Relaxed structures: Fm-3m LiF(100) on Fm-3m LiI(100)

9 cells of LiF(100) on 4 of LiI(100), with [01-1] along [011]; the film is strained by +0.4% and +0.4% in the plane and +0.0% along its normal. The learned potential PET-MAD placed the film on the substrate, for up to three pairs of terminations. DFT then relaxed up to 6 Å on each side of the interface, with the rest of the substrate held and the rest of the film rigid, and the same atoms of each slab alone.

The interface (81 F, 28 I and 109 Li atoms), relaxed in r2SCAN+rVV10:
218
Lattice="8.443 0 0 0 8.443 0 0 0 50.4" pbc="T T F"
I 2.116 2.107 6.761
I 6.337 2.107 6.761
I 2.116 6.328 6.761
I 6.337 6.328 6.761
Li 0.005 0.001 7.027
Li 4.227 0.001 7.027
Li 0.005 4.223 7.027
Li 4.227 4.223 7.027
Li 2.124 2.118 9.69
Li 6.346 2.118 9.69
Li 2.124 6.339 9.69
Li 6.346 6.339 9.69
I 0.003 4.219 9.821
I 4.225 4.219 9.821
I 0.003 8.441 9.821
I 4.225 8.441 9.821
Li 0 0 12.74
Li 4.221 0 12.74
I 2.111 2.111 12.74
I 6.332 2.111 12.74
Li 0 4.221 12.74
Li 4.221 4.221 12.74
I 2.111 6.332 12.74
I 6.332 6.332 12.74
I 0 0 15.725
I 4.221 0 15.725
Li 2.111 2.111 15.725
Li 6.332 2.111 15.725
I 0 4.221 15.725
I 4.221 4.221 15.725
Li 2.111 6.332 15.725
Li 6.332 6.332 15.725
Li 0 0 18.71
Li 4.221 0 18.71
I 2.111 2.111 18.71
I 6.332 2.111 18.71
Li 0 4.221 18.71
Li 4.221 4.221 18.71
I 2.111 6.332 18.71
I 6.332 6.332 18.71
I 0.014 4.222 21.637
I 4.217 4.224 21.638
Li 6.335 6.415 21.649
I 4.23 0.001 21.687
I 8.441 0.002 21.686
Li 2.112 2.008 21.715
Li 6.334 2.027 21.65
Li 2.113 6.438 21.719
Li 0.123 4.227 24.359
Li 4.11 4.219 24.359
I 2.115 2.091 24.745
I 6.338 2.171 24.66
I 6.347 6.279 24.662
I 2.122 6.357 24.745
Li 4.549 -0.001 25.344
Li 8.145 0.01 25.34
F 4.861 0.004 27.261
F 7.853 0.011 27.258
Li 6.362 1.51 27.6
Li 6.354 6.949 27.601
Li 0.789 1.471 27.748
Li 0.786 6.991 27.749
F 2.139 0.01 27.792
Li 3.491 1.471 27.754
F 4.925 2.836 27.78
F 7.794 2.839 27.777
Li 6.36 4.23 27.754
F 4.924 5.622 27.782
F 7.794 5.625 27.779
Li 3.49 6.991 27.756
F 2.14 2.856 27.903
Li 0.751 4.232 27.863
Li 3.524 4.232 27.866
F 2.138 5.608 27.904
Li 2.138 0.01 29.721
F 0.703 1.392 29.743
F 3.576 1.39 29.745
F 6.362 1.365 29.651
Li 4.956 2.82 29.72
Li 7.76 2.818 29.72
Li 4.956 5.642 29.723
Li 7.761 5.643 29.72
F 0.702 7.073 29.744
F 3.575 7.072 29.746
F 6.36 7.096 29.651
Li 4.956 0.008 29.789
Li 7.764 0.01 29.787
Li 2.134 2.828 29.788
F 0.717 4.232 29.811
F 3.56 4.231 29.812
F 6.36 4.23 29.753
Li 2.137 5.637 29.788
F 2.139 0.01 31.733
F 4.968 0.01 31.735
F 7.755 0.01 31.734
Li 0.73 1.415 31.734
Li 3.547 1.417 31.733
Li 6.359 1.422 31.741
F 2.139 2.814 31.744
F 4.964 2.81 31.732
F 7.757 2.81 31.731
Li 0.72 4.232 31.739
Li 3.559 4.232 31.74
Li 6.361 4.231 31.722
F 2.139 5.65 31.745
F 4.965 5.652 31.732
F 7.756 5.653 31.731
Li 0.729 7.048 31.733
Li 3.545 7.048 31.735
Li 6.359 7.04 31.741
Li 2.139 0.01 33.72
Li 4.954 0.01 33.72
Li 7.768 0.01 33.72
F 0.732 1.417 33.72
F 3.546 1.417 33.72
F 6.361 1.417 33.72
Li 2.139 2.825 33.72
Li 4.954 2.825 33.72
Li 7.768 2.825 33.72
F 0.732 4.232 33.72
F 3.546 4.232 33.72
F 6.361 4.232 33.72
Li 2.139 5.639 33.72
Li 4.954 5.639 33.72
Li 7.768 5.639 33.72
F 0.732 7.046 33.72
F 3.546 7.046 33.72
F 6.361 7.046 33.72
F 2.139 0.01 35.703
F 4.954 0.01 35.703
F 7.768 0.01 35.703
Li 0.732 1.417 35.703
Li 3.546 1.417 35.703
Li 6.361 1.417 35.703
F 2.139 2.825 35.703
F 4.954 2.825 35.703
F 7.768 2.825 35.703
Li 0.732 4.232 35.703
Li 3.546 4.232 35.703
Li 6.361 4.232 35.703
F 2.139 5.639 35.703
F 4.954 5.639 35.703
F 7.768 5.639 35.703
Li 0.732 7.046 35.703
Li 3.546 7.046 35.703
Li 6.361 7.046 35.703
Li 2.139 0.01 37.687
Li 4.954 0.01 37.687
Li 7.768 0.01 37.687
F 0.732 1.417 37.687
F 3.546 1.417 37.687
F 6.361 1.417 37.687
Li 2.139 2.825 37.687
Li 4.954 2.825 37.687
Li 7.768 2.825 37.687
F 0.732 4.232 37.687
F 3.546 4.232 37.687
F 6.361 4.232 37.687
Li 2.139 5.639 37.687
Li 4.954 5.639 37.687
Li 7.768 5.639 37.687
F 0.732 7.046 37.687
F 3.546 7.046 37.687
F 6.361 7.046 37.687
F 2.139 0.01 39.67
F 4.954 0.01 39.67
F 7.768 0.01 39.67
Li 0.732 1.417 39.67
Li 3.546 1.417 39.67
Li 6.361 1.417 39.67
F 2.139 2.825 39.67
F 4.954 2.825 39.67
F 7.768 2.825 39.67
Li 0.732 4.232 39.67
Li 3.546 4.232 39.67
Li 6.361 4.232 39.67
F 2.139 5.639 39.67
F 4.954 5.639 39.67
F 7.768 5.639 39.67
Li 0.732 7.046 39.67
Li 3.546 7.046 39.67
Li 6.361 7.046 39.67
Li 2.143 0.012 41.665
Li 4.958 0.012 41.665
Li 7.772 0.012 41.665
F 0.735 1.417 41.654
F 3.549 1.417 41.654
F 6.363 1.417 41.654
Li 2.143 2.826 41.665
Li 4.958 2.826 41.665
Li 7.772 2.826 41.665
F 0.735 4.231 41.654
F 3.549 4.231 41.654
F 6.363 4.231 41.654
Li 2.143 5.641 41.665
Li 4.958 5.641 41.665
Li 7.772 5.641 41.665
F 0.735 7.045 41.654
F 3.549 7.045 41.654
F 6.363 7.045 41.654
Li 0.733 1.415 43.595
Li 3.548 1.415 43.595
Li 6.362 1.415 43.595
Li 0.733 4.23 43.595
Li 3.548 4.23 43.595
Li 6.362 4.23 43.595
Li 0.733 7.044 43.595
Li 3.548 7.044 43.595
Li 6.362 7.044 43.595
F 2.144 0.01 43.677
F 4.958 0.01 43.677
F 7.773 0.01 43.677
F 2.144 2.824 43.677
F 4.958 2.824 43.677
F 7.773 2.824 43.677
F 2.144 5.638 43.677
F 4.958 5.638 43.677
F 7.773 5.638 43.677

The strained slab of Fm-3m LiF(100) alone (81 F and 81 Li atoms), relaxed in r2SCAN+rVV10:
162
Lattice="8.443 0 0 0 8.443 0 0 0 30.24" pbc="T T F"
F 2.144 0.01 7.161
F 4.958 0.01 7.16
F 7.772 0.01 7.161
Li 0.735 1.416 7.22
Li 3.549 1.416 7.22
Li 6.364 1.414 7.221
F 2.143 2.824 7.16
F 4.958 2.824 7.161
F 7.772 2.824 7.161
Li 0.736 4.23 7.219
Li 3.55 4.231 7.219
Li 6.365 4.23 7.22
F 2.143 5.638 7.16
F 4.958 5.638 7.161
F 7.772 5.638 7.161
Li 0.734 7.045 7.22
Li 3.549 7.046 7.22
Li 6.364 7.045 7.22
Li 2.142 0.009 9.156
Li 4.957 0.009 9.159
Li 7.771 0.01 9.159
F 0.736 1.417 9.169
F 3.55 1.417 9.169
F 6.365 1.417 9.168
Li 2.141 2.824 9.157
Li 4.956 2.824 9.154
Li 7.769 2.824 9.155
F 0.736 4.232 9.169
F 3.55 4.232 9.169
F 6.365 4.231 9.168
Li 2.142 5.638 9.157
Li 4.955 5.639 9.155
Li 7.771 5.639 9.156
F 0.736 7.046 9.168
F 3.55 7.046 9.168
F 6.365 7.046 9.168
F 2.142 0.011 11.152
F 4.957 0.011 11.152
F 7.771 0.011 11.152
Li 0.734 1.418 11.152
Li 3.547 1.418 11.152
Li 6.362 1.419 11.153
F 2.142 2.825 11.152
F 4.957 2.825 11.152
F 7.771 2.825 11.152
Li 0.733 4.232 11.152
Li 3.549 4.232 11.152
Li 6.362 4.232 11.151
F 2.142 5.639 11.152
F 4.957 5.639 11.152
F 7.771 5.639 11.152
Li 0.734 7.046 11.152
Li 3.546 7.046 11.152
Li 6.361 7.045 11.153
Li 2.141 0.011 13.139
Li 4.955 0.011 13.139
Li 7.77 0.011 13.139
F 0.734 1.418 13.139
F 3.548 1.418 13.139
F 6.363 1.418 13.139
Li 2.141 2.826 13.139
Li 4.955 2.826 13.139
Li 7.77 2.826 13.139
F 0.734 4.233 13.139
F 3.548 4.233 13.139
F 6.363 4.233 13.139
Li 2.141 5.64 13.139
Li 4.955 5.64 13.139
Li 7.77 5.64 13.139
F 0.734 7.047 13.139
F 3.548 7.047 13.139
F 6.363 7.047 13.139
F 2.141 0.011 15.122
F 4.955 0.011 15.122
F 7.77 0.011 15.122
Li 0.734 1.418 15.122
Li 3.548 1.418 15.122
Li 6.363 1.418 15.122
F 2.141 2.826 15.122
F 4.955 2.826 15.122
F 7.77 2.826 15.122
Li 0.734 4.233 15.122
Li 3.548 4.233 15.122
Li 6.363 4.233 15.122
F 2.141 5.64 15.122
F 4.955 5.64 15.122
F 7.77 5.64 15.122
Li 0.734 7.047 15.122
Li 3.548 7.047 15.122
Li 6.363 7.047 15.122
Li 2.141 0.011 17.105
Li 4.955 0.011 17.105
Li 7.77 0.011 17.105
F 0.734 1.418 17.105
F 3.548 1.418 17.105
F 6.363 1.418 17.105
Li 2.141 2.826 17.105
Li 4.955 2.826 17.105
Li 7.77 2.826 17.105
F 0.734 4.233 17.105
F 3.548 4.233 17.105
F 6.363 4.233 17.105
Li 2.141 5.64 17.105
Li 4.955 5.64 17.105
Li 7.77 5.64 17.105
F 0.734 7.047 17.105
F 3.548 7.047 17.105
F 6.363 7.047 17.105
F 2.141 0.011 19.088
F 4.955 0.011 19.088
F 7.77 0.011 19.088
Li 0.734 1.418 19.088
Li 3.548 1.418 19.088
Li 6.363 1.418 19.088
F 2.141 2.826 19.088
F 4.955 2.826 19.088
F 7.77 2.826 19.088
Li 0.734 4.233 19.088
Li 3.548 4.233 19.088
Li 6.363 4.233 19.088
F 2.141 5.64 19.088
F 4.955 5.64 19.088
F 7.77 5.64 19.088
Li 0.734 7.047 19.088
Li 3.548 7.047 19.088
Li 6.363 7.047 19.088
Li 2.145 0.013 21.084
Li 4.96 0.013 21.084
Li 7.774 0.013 21.084
F 0.736 1.418 21.073
F 3.551 1.418 21.073
F 6.365 1.418 21.073
Li 2.145 2.827 21.084
Li 4.96 2.827 21.084
Li 7.774 2.827 21.084
F 0.736 4.232 21.073
F 3.551 4.232 21.073
F 6.365 4.232 21.073
Li 2.145 5.642 21.084
Li 4.96 5.642 21.084
Li 7.774 5.642 21.084
F 0.736 7.046 21.073
F 3.551 7.046 21.073
F 6.365 7.046 21.073
Li 0.735 1.416 23.014
Li 3.55 1.416 23.014
Li 6.364 1.416 23.014
Li 0.735 4.231 23.014
Li 3.55 4.231 23.014
Li 6.364 4.231 23.014
Li 0.735 7.045 23.014
Li 3.55 7.045 23.014
Li 6.364 7.045 23.014
F 2.146 0.011 23.095
F 4.96 0.011 23.095
F 7.774 0.011 23.095
F 2.146 2.825 23.095
F 4.96 2.825 23.095
F 7.774 2.825 23.095
F 2.146 5.639 23.095
F 4.96 5.639 23.095
F 7.774 5.639 23.095
